Relaxed crystal structures

Ag2GeSeS2 (Imm2), relaxed in r2SCAN+rVV10:
{"group": "Imm2", "cell": {"a": 3.892, "b": 11.83, "c": 6.026}, "sites": [["Ag", "4d", 0, 0.3299, 0], ["Ge", "2a", 0, 0, 0.0461], ["Se", "2b", 0, 0.5, 0.2917], ["S", "4d", 0, 0.1566, 0.2365]]}

Ag2GeTeSe2 (Imm2), relaxed in r2SCAN+rVV10:
{"group": "Imm2", "cell": {"a": 4.2, "b": 12.384, "c": 6.258}, "sites": [["Ag", "4d", 0, 0.3307, 0], ["Ge", "2a", 0, 0, 0.0587], ["Te", "2b", 0, 0.5, 0.2908], ["Se", "4d", 0, 0.1614, 0.2521]]}

Ag2SiSeS2 (Imm2), relaxed in r2SCAN+rVV10:
{"group": "Imm2", "cell": {"a": 3.75, "b": 11.624, "c": 6.097}, "sites": [["Ag", "4d", 0, 0.334, 0], ["Si", "2a", 0, 0, 0.0451], ["Se", "2b", 0, 0.5, 0.3013], ["S", "4d", 0, 0.1527, 0.2219]]}
